Relaxed structures: amorphous In59Si28Ga13 oxide

A learned potential made each cell by melting and quenching, and DFT then relaxed it at 0 K.

A cell of the glass, with its volume free (Ga5In23O64Si11), relaxed in r2SCAN+rVV10:
103
Lattice="10.9588 0 0 0 10.9588 0 0 0 10.9588" pbc="T T T"
O 8.153 0.088 0.023
O 4.974 3.801 0.404
Si 8.03 4.072 0.525
O 9.824 9.112 0.487
O 5.183 6.381 0.565
O 5.744 0.819 0.667
Si 1.231 0.286 0.768
Si 7.32 1.203 0.8
In 3.958 2.107 0.907
O 9.572 4.31 0.891
In 2.574 7.715 1.005
O 0.492 7.063 1.058
O 1.66 9.73 1.19
O 6.826 8.665 1.29
In 5.155 9.86 1.514
O 2.963 5.699 1.757
O 7.303 4.344 1.949
O 8.502 6.836 1.906
O 0.877 3.895 1.998
In 5.386 5.152 2.217
O 3.859 0.502 2.337
O 1.047 0.903 2.3
O 7.839 1.326 2.286
In 10.275 7.993 2.531
O 3.262 3.259 2.63
Si 2.228 4.557 2.615
Si 7.437 7.88 2.6
O 3.65 8.499 2.781
In 9.129 4.923 3.073
Ga 0.482 2.417 3.214
In 2.281 10.136 3.24
O 6.282 7.077 3.371
O 5.865 10.507 3.497
O 8.349 8.83 3.565
O 9.807 2.99 3.659
Si 4.726 0.67 3.774
O 0.552 9.053 3.828
O 10.419 6.296 3.858
In 7.818 2.284 4.044
O 5.31 2.124 4.12
O 1.979 4.855 4.214
O 4.694 5.155 4.151
O 7.684 4.269 4.545
In 4.495 7.353 4.493
O 3.472 0.197 4.717
O 1.494 2.133 4.804
In 3.445 3.195 4.767
In 7.224 9.964 4.985
O 8.059 0.832 5.431
In 0.552 5.754 5.533
O 2.436 8.788 5.494
Si 0.809 8.991 5.465
O 5.427 8.876 5.694
In 6.234 4.642 5.852
O 0.246 10.386 6.045
Ga 0.991 1.12 6.307
O 0.098 7.775 6.282
O 4.378 3.667 6.506
O 5.126 6.377 6.458
In 3.683 10.125 6.597
O 5.261 0.491 6.796
O 10.31 4.601 6.783
O 2.217 6.018 6.915
O 7.921 9.549 6.93
O 10.341 1.855 7.034
O 8.356 6.871 7.041
In 6.526 7.815 7.184
Ga 3.826 5.25 7.301
In 8.602 0.665 7.439
O 2.344 0.642 7.471
O 1.455 3.231 7.629
Si 10.799 3.317 7.672
O 7.249 4.264 7.653
In 9.561 8.499 7.79
Si 5.561 0.819 8.329
O 3.425 8.762 8.265
In 8.92 5.38 8.433
O 7.031 1.478 8.505
In 1.753 7.274 8.469
O 4.567 4.965 8.929
O 9.467 10.384 8.921
In 2.557 2.121 8.968
O 4.64 1.985 9.075
O 10.102 3.468 9.133
O 5.783 7.909 9.133
O 0.312 8.548 9.068
In 6.13 3.548 9.248
O 5.291 10.415 9.166
O 10.9 5.96 9.441
Si 4.57 8.986 9.4
O 8.705 7.398 9.652
O 2.699 6.652 10.178
O 7.526 5.028 10.253
O 2.373 3.748 10.427
Ga 10.446 7.548 10.476
Ga 3.795 5.194 10.615
Si 9.578 10.456 10.551
In 6.949 7.116 10.723
In 0.404 4.392 10.755
O 10.828 0.51 10.89
O 2.415 1.04 10.871
O 7.552 2.617 10.915
O 4.06 8.999 10.933

A cell of the glass, with its volume free (Ga5In23O64Si11), relaxed in r2SCAN+rVV10:
103
Lattice="11.0966 0 0 0 11.0966 0 0 0 11.0966" pbc="T T T"
In 6.824 2.027 0.148
O 10.365 2.873 0.058
Si 4.354 6.79 0.312
O 4.992 2.946 0.385
O 3.952 0.316 0.529
In 9.416 4.712 0.584
In 1.944 5.098 0.631
Si 0.521 2.071 0.736
O 1.935 2.913 0.707
O 9.035 6.912 0.666
O 5.914 6.968 0.75
O 2.239 9.629 0.929
O 7.769 3.473 1.235
Si 0.768 9.102 1.213
O 0.573 7.509 1.418
O 3.22 6.785 1.489
In 3.695 2.17 1.686
In 6.655 9.445 1.748
Si 3.472 10.355 1.656
O 6.53 0.487 2.01
O 4.595 9.278 2.073
O 0.195 1.698 2.299
O 8.596 9.598 2.418
In 9.602 7.756 2.461
O 0.077 9.783 2.503
O 1.255 4.863 2.625
O 9.405 4.794 2.712
O 3.18 0.334 2.857
In 9.824 0.226 2.956
Ga 8.015 3.571 3.068
In 1.87 6.741 3.229
Si 6.838 1.101 3.5
O 8.396 1.692 3.451
O 6.058 2.555 3.509
O 3.303 3.08 3.494
O 2.263 8.836 3.719
O 6.322 8.468 3.788
In 1.193 3.255 3.951
O 10.999 7.138 3.99
In 4.277 8.294 4.022
O 8.522 7.156 4.237
O 3.58 6.406 4.446
Ga 4.673 2.878 4.691
In 9.751 5.486 4.656
O 6.524 0.214 4.783
O 7.709 4.437 4.756
In 0.389 9.056 4.768
In 2.966 0.131 4.901
Si 7.217 7.758 4.924
O 10.183 10.744 4.928
O 10.457 3.571 5.104
O 1.493 1.609 5.246
O 6.346 6.569 5.596
O 5.167 4.311 5.717
O 4.209 9.659 5.692
Si 6.634 4.986 5.849
O 4.176 1.575 5.928
O 1.783 4.244 5.962
O 7.517 8.809 6.149
O 1.528 7.332 6.198
O 1.518 10.242 6.159
In 0.043 0.673 6.447
In 3.311 5.705 6.369
In 6.047 10.318 6.531
O 10.276 8.365 6.603
Ga 0.018 3.945 6.8
O 10.522 5.736 6.883
Si 0.195 7.172 7.144
In 2.703 2.62 7.168
O 7.274 4.861 7.319
In 2.606 8.921 7.294
O 3.879 7.346 7.628
Ga 8.763 8.886 7.594
O 0.529 2.423 7.756
O 3.524 4.405 7.959
O 9.144 3.265 8.187
O 7.674 10.355 8.174
O 4.922 9.595 8.31
O 10.514 11.033 8.343
O 0.79 7.532 8.598
Si 7.855 4.157 8.665
O 6.263 7.232 8.709
Si 4.875 7.975 8.764
O 3.546 1.909 8.917
O 2.302 10.17 8.941
O 9.033 7.912 9.083
In 10.046 1.808 9.34
O 6.663 3.252 9.322
In 4.038 0.06 9.58
In 4.573 3.688 9.568
Ga 0.661 10.481 9.626
O 8.328 5.211 9.822
Si 7.408 10.714 9.778
O 6.058 0.52 9.869
O 4.14 7.963 10.233
In 10.652 7.265 10.257
O 8.482 0.73 10.367
In 7.457 7.182 10.358
O 0.633 0.862 10.742
O 0.177 5.365 10.724
O 3.847 5.366 10.692
O 7.215 9.414 10.759
O 11.058 9.307 10.874

A cell of the glass, with its volume free (Ga5In23O64Si11), relaxed in r2SCAN+rVV10:
103
Lattice="11.0594 0 0 0 11.0594 0 0 0 11.0594" pbc="T T T"
In 9.69 2.605 0.173
O 4.996 7.471 0.175
Si 3.49 8.152 0.176
In 9.948 10.43 0.388
In 4.376 5.389 0.582
O 2.572 6.916 0.679
In 10.536 7.356 0.947
O 6.545 4.685 1.1
O 3.532 9.471 1.14
Si 3.38 0.036 1.154
O 3.757 3.527 1.38
Ga 7.757 6.039 1.421
O 7.679 0.564 1.608
O 10.519 0.944 1.603
O 9.239 8.913 1.619
O 9.538 5.598 1.705
O 4.783 0.559 1.803
In 1.816 2.813 1.842
O 1.141 4.884 1.787
O 2.132 0.625 2
O 8.699 3.024 1.994
In 6.301 10.057 1.985
O 0.807 8.056 2.351
O 7.244 7.415 2.513
Si 7.985 1.717 2.706
In 4.911 2.522 2.721
O 4.19 6.248 2.707
In 2.054 6.46 2.737
Si 8.523 8.326 2.975
Si 10.551 1.21 3.215
In 10.049 4.458 3.326
O 0.22 2.685 3.353
O 6.689 2.063 3.59
O 5.346 9.384 3.649
O 3.019 2.202 3.725
O 7.987 9.679 3.657
O 9.626 7.446 3.767
O 9.071 1.278 3.851
O 5.466 4.285 4.018
O 0.313 0.122 4.064
Ga 2.191 0.564 4.068
Si 4.442 5.512 4.145
In 0.496 8.948 4.166
O 2.427 9.875 4.268
O 2.951 4.882 4.524
O 1.973 7.374 4.66
In 3.815 8.494 4.661
O 8.538 4.336 4.933
O 11.039 5.234 5.144
In 6.712 9.271 5.238
O 4.752 6.658 5.271
In 6.687 3.284 5.507
In 3.156 3.044 5.649
O 7.456 7.423 5.713
O 4.967 2.076 5.795
In 9.392 6.683 5.752
O 10.322 8.707 5.844
O 6.881 0.099 6.034
O 2.264 1.116 6.043
In 1.799 5.941 6.149
In 9.833 3.611 6.443
O 4.704 9.369 6.385
O 10.992 2.051 6.805
O 8.141 2.248 6.85
In 4.983 0.439 7.003
O 5.675 4.488 7.013
In 6.131 6.49 7.029
Si 7.867 0.674 7.211
Si 1.051 0.99 7.157
O 2.533 4.29 7.185
Si 10.286 9.599 7.21
O 0.596 10.481 7.189
O 9.09 10.689 7.309
O 9.81 5.414 7.467
O 2.152 7.604 7.486
Ga 3.686 8.684 7.98
O 7.616 7.036 8.402
O 5.072 7.595 8.442
O 10.207 8.495 8.374
O 3.657 10.601 8.355
O 6.834 0.533 8.492
In 4.162 4.089 8.535
O 4.159 1.992 8.594
O 1.625 1.244 8.669
Si 3.123 0.877 9.159
In 0.964 7.975 9.216
In 9.087 5.955 9.314
O 2.907 8.611 9.795
O 5.674 4.67 9.873
In 6.59 8.024 9.921
O 2.935 4.859 10.094
O 8.377 4.055 10.214
O 0.078 6.191 10.201
O 9.059 0.834 10.27
Ga 7.17 0.63 10.368
O 3.173 0.648 10.735
Si 6.8 3.844 10.715
O 0.189 9.011 10.849
O 6.501 2.28 10.878
Ga 1.277 4.883 10.879
O 8.23 7.001 10.949
O 6.639 9.94 10.901
O 0.602 3.133 11.041

A cell of the glass, with its volume free (Ga5In23O64Si11), relaxed in r2SCAN+rVV10:
103
Lattice="10.9925 0 0 0 10.9925 0 0 0 10.9925" pbc="T T T"
O 10.455 6.283 0.05
O 7.884 5.084 0.064
O 2.018 5.432 0.104
Si 3.143 6.655 0.077
O 8.527 8.45 0.121
Si 8.393 10.12 0.234
O 2.758 2.419 0.83
In 4.796 10.174 0.833
In 0.856 10.315 0.902
O 7.415 2.642 0.998
O 3.2 8.012 0.983
In 0.662 2.453 1.061
O 7.036 10.309 1.146
O 9.6 10.709 1.217
O 6.688 6.918 1.687
In 8.717 5.675 1.901
O 5.048 3.359 1.983
O 3.377 5.824 2.335
O 1.313 0.803 2.433
Si 6.621 3.04 2.404
O 9.961 2.566 2.467
In 7.443 8.667 2.595
O 4.41 0.273 2.716
In 5.361 5.682 2.732
O 0.988 9.168 2.692
In 8.7 0.893 2.818
In 3.172 1.989 2.804
O 1.249 3.638 2.948
O 7.122 4.534 2.891
O 5.323 8.943 2.855
O 9.045 7.41 2.969
In 2.673 7.881 3.021
O 6.987 1.869 3.404
O 10.04 5.005 3.398
Si 10.721 3.541 3.555
O 8.059 10.17 3.798
Si 4.742 10.103 3.85
Ga 0.777 10.579 3.864
In 2.566 4.941 4.15
O 1.49 6.69 4.183
O 10.163 0.498 4.433
In 10.475 6.943 4.401
O 3.345 9.474 4.427
O 3.46 3.064 4.497
O 4.495 6.237 4.592
O 10.797 3.057 5.116
O 5.677 10.542 5.136
O 10.55 8.885 5.24
Ga 9.127 10.079 5.302
O 1.563 0.245 5.397
O 6.726 6.142 6.022
Si 5.223 6.708 5.956
Ga 0.114 1.336 6.051
O 5.217 8.321 6.096
O 7.826 8.945 6.128
O 10.101 5.991 6.246
O 2.065 4.764 6.32
Si 6.312 9.502 6.26
In 2.94 10.039 6.547
In 3.168 2.847 6.555
O 1.88 8.18 6.868
O 5.11 3.381 7.014
In 0.089 4.242 6.979
O 10.023 10.945 6.998
In 8.398 6.696 7.215
O 3.728 0.88 7.3
O 1.266 2.254 7.341
O 4.394 6.17 7.26
In 0.05 9.037 7.292
O 9.844 2.539 7.55
O 7.333 1.761 7.592
O 8.056 4.468 7.675
In 2.374 6.379 7.674
O 6.233 10.098 7.764
Si 8.327 2.927 7.99
In 5.982 4.921 7.975
In 5.407 1.767 8.335
O 1.452 10.367 8.306
O 9.711 7.901 8.392
O 3.875 9.369 8.408
O 0.724 5.402 8.743
O 6.88 6.682 8.689
In 9.955 0.851 8.975
Si 5.278 9.839 9.049
In 2.267 1.189 9.155
O 3.536 2.809 9.19
Ga 2.315 9.152 9.547
O 2.736 7.308 9.588
O 8.54 2.786 9.658
O 8.471 10.738 9.764
O 5.249 0.279 9.86
O 6.061 3.594 9.868
Ga 10.055 7.859 10.197
O 5.579 8.818 10.295
O 0.486 1.021 10.4
Si 0.531 5.219 10.379
O 0.542 8.923 10.384
In 6.559 6.972 10.632
Si 7.515 3.552 10.655
O 10.968 3.772 10.704
O 4.579 5.837 10.85
O 2.821 10.464 10.855
In 4.091 3.727 10.983
